Relaxed surfaces of RhPt5 (P-3m1)

Miller indices refer to the conventional cell with roughly a = 2.8 Å, c = 27.4 Å. A slab's termination, or an adsorbate's site, needn't be the most stable one. Unless it was free, the lattice is the bulk crystal's, which may come from another functional.

A (0001) slab (10 Pt and 2 Rh atoms), relaxed in r2SCAN with the first 8 atoms held:
12
Lattice="2.7623 0 0 -1.3811 2.3922 0 0 0 39.3501" pbc="T T F"
Pt 0 0 11.785
Pt 1.381 0.797 14.09
Pt 0 1.595 16.395
Pt 0 0 18.7
Pt 1.381 0.797 21.004
Pt 0 1.595 23.315
Pt 0 0 25.634
Rh 1.381 0.797 27.861
Pt 1.381 0.797 7.18
Pt 0 1.595 9.496
Rh 0 1.595 29.931
Pt 0 0 32.177

A (0001) slab (10 Pt and 2 Rh atoms), relaxed in r2SCAN with the first 8 atoms held:
12
Lattice="2.7623 0 0 -1.3811 2.3922 0 0 0 39.3584" pbc="T T F"
Pt 1.381 0.797 11.779
Pt 0 1.595 14.084
Pt 0 0 16.389
Pt 1.381 0.797 18.694
Pt 0 1.595 21.004
Pt 0 0 23.323
Rh 1.381 0.797 25.55
Rh 0 1.595 27.643
Pt 0 1.595 7.175
Pt 0 0 9.49
Pt 0 0 29.849
Pt 1.381 0.797 32.176

A (10-14) slab (50 Pt and 10 Rh atoms), relaxed in r2SCAN:
60
Lattice="2.7623 0 0 0 28.9558 0 0 0 23.4658" pbc="T T F"
Pt 0 3.162 7.223
Pt 1.381 5.617 7.186
Pt 0 8.043 7.175
Pt 1.381 10.466 7.177
Pt 0 12.889 7.185
Pt 1.381 15.311 7.189
Pt 0 17.727 7.194
Pt 1.381 20.14 7.216
Pt 0 22.571 7.249
Rh 1.381 0.737 7.346
Pt 1.381 25.019 7.278
Rh 0 27.396 7.371
Pt 1.381 2.338 9.483
Pt 0 4.807 9.473
Pt 1.381 7.244 9.474
Pt 0 9.668 9.475
Pt 1.381 12.092 9.481
Pt 0 14.521 9.487
Pt 1.381 16.949 9.497
Pt 0 19.373 9.513
Pt 1.381 21.802 9.528
Pt 0 24.247 9.545
Rh 1.381 26.613 9.544
Rh 0 28.883 9.493
Pt 0 1.503 11.688
Pt 1.381 3.966 11.698
Pt 0 6.42 11.714
Pt 1.381 8.859 11.724
Pt 0 11.288 11.731
Pt 1.381 13.715 11.735
Pt 0 16.144 11.742
Rh 1.381 28.097 11.71
Pt 1.381 18.583 11.751
Pt 0 21.037 11.767
Pt 1.381 23.5 11.777
Rh 0 25.861 11.756
Pt 1.381 0.756 13.921
Pt 0 3.201 13.937
Rh 0 27.346 13.922
Pt 1.381 5.63 13.953
Pt 0 8.054 13.969
Pt 1.381 10.483 13.979
Pt 0 12.911 13.985
Pt 1.381 15.335 13.99
Pt 0 17.759 13.992
Pt 1.381 20.196 13.992
Pt 0 22.665 13.983
Rh 1.381 25.076 13.973
Rh 0 24.266 16.119
Rh 1.381 26.563 16.095
Pt 1.381 2.432 16.216
Pt 0 4.863 16.25
Pt 1.381 21.842 16.243
Pt 0 28.94 16.188
Pt 1.381 7.276 16.272
Pt 0 9.692 16.277
Pt 1.381 12.114 16.281
Pt 0 14.537 16.288
Pt 1.381 16.96 16.291
Pt 0 19.386 16.279

A (10-13) slab (50 Pt and 10 Rh atoms), relaxed in r2SCAN:
60
Lattice="2.7623 0 0 1.3811 28.2556 0 0 0 25.723" pbc="T T F"
Pt 2.762 11.361 7.325
Pt 1.381 9.018 7.41
Pt 2.762 6.692 7.597
Pt 1.381 4.321 7.761
Pt 2.762 1.919 7.95
Rh 2.762 27.815 8.277
Rh 1.381 25.542 8.493
Pt 2.762 23.179 8.577
Pt 1.381 20.753 8.722
Pt 2.763 18.339 8.835
Pt 1.381 15.95 8.91
Pt 2.763 13.568 9.005
Pt 1.381 11.127 9.587
Pt 2.762 8.642 9.79
Pt 1.381 6.222 9.972
Pt 2.762 3.808 10.105
Pt 1.381 1.365 10.279
Rh 1.381 27.225 10.48
Rh 2.762 24.965 10.716
Pt 1.381 22.606 10.9
Pt 2.762 20.165 11.054
Pt 1.381 17.735 11.175
Pt 2.763 15.329 11.268
Pt 1.381 12.975 11.545
Pt 2.762 10.514 11.84
Pt 1.381 8.063 12.102
Pt 2.762 5.641 12.265
Pt 1.381 3.196 12.384
Pt 2.762 0.739 12.543
Rh 2.762 26.636 12.749
Rh 1.381 24.407 12.974
Pt 2.762 22.048 13.18
Pt 1.382 19.591 13.339
Pt 2.763 17.147 13.458
Pt 1.382 14.724 13.621
Pt 2.762 12.273 13.882
Pt 1.381 9.812 14.178
Pt 1.381 5.053 14.548
Pt 2.762 7.458 14.455
Pt 2.762 2.623 14.669
Pt 1.381 0.181 14.823
Rh 1.381 26.077 15.007
Rh 2.762 23.818 15.243
Pt 1.381 21.422 15.444
Pt 2.763 18.979 15.618
Pt 1.381 16.565 15.751
Pt 2.763 14.145 15.933
Pt 1.381 11.66 16.136
Pt 2.762 9.219 16.718
Pt 1.381 6.837 16.813
Pt 2.762 4.448 16.888
Pt 1.381 2.034 17.001
Pt 1.381 27.864 17.146
Rh 2.762 25.501 17.23
Rh 1.381 23.228 17.446
Pt 2.762 20.869 17.773
Pt 1.381 18.466 17.962
Pt 2.763 16.095 18.126
Pt 1.382 13.769 18.313
Pt 2.763 11.427 18.398

A (10-10) slab (50 Pt and 10 Rh atoms), relaxed in r2SCAN:
60
Lattice="2.7623 0 0 0 27.7446 0 0 0 25.7338" pbc="T T F"
Pt 0 10.902 7.45
Pt 1.381 8.593 7.643
Rh 1.381 24.875 7.609
Pt 0 6.288 7.767
Pt 1.381 3.949 7.892
Pt 0 22.672 8.114
Pt 0 1.601 8.188
Pt 1.381 20.347 8.406
Pt 0 17.997 8.493
Pt 1.381 15.654 8.575
Pt 0 13.332 8.797
Rh 1.381 27.131 8.871
Pt 1.381 11.083 9.725
Rh 0 25.034 9.796
Pt 0 8.709 10.074
Pt 1.381 6.358 10.175
Pt 0 3.997 10.269
Pt 1.381 1.627 10.546
Pt 1.381 22.772 10.526
Pt 0 20.403 10.804
Pt 1.381 18.043 10.884
Pt 0 15.696 10.968
Pt 1.381 13.385 11.311
Rh 0 27.151 11.274
Pt 0 11.08 12.04
Rh 1.381 25.053 12.1
Pt 1.381 8.742 12.424
Pt 0 6.38 12.514
Pt 1.381 4.011 12.594
Pt 0 1.633 12.87
Pt 0 22.811 12.864
Pt 1.381 20.433 13.14
Pt 0 18.064 13.219
Pt 1.381 15.702 13.31
Rh 1.381 27.136 13.634
Pt 0 13.365 13.694
Pt 1.381 11.059 14.423
Rh 0 25.038 14.46
Pt 1.381 6.402 14.85
Pt 0 8.749 14.766
Pt 0 4.042 14.93
Pt 1.381 1.672 15.208
Pt 1.381 22.817 15.188
Pt 0 20.448 15.465
Pt 1.381 18.087 15.559
Pt 0 15.735 15.66
Rh 0 27.155 15.938
Pt 1.381 13.361 16.009
Pt 0 11.112 16.937
Rh 1.381 25.059 16.862
Pt 0 6.447 17.241
Pt 1.381 8.791 17.159
Pt 1.381 4.098 17.328
Pt 0 22.844 17.546
Pt 0 1.772 17.62
Pt 1.381 20.496 17.842
Pt 0 18.156 17.966
Pt 1.381 15.851 18.09
Rh 1.381 27.314 18.125
Pt 0 13.543 18.284
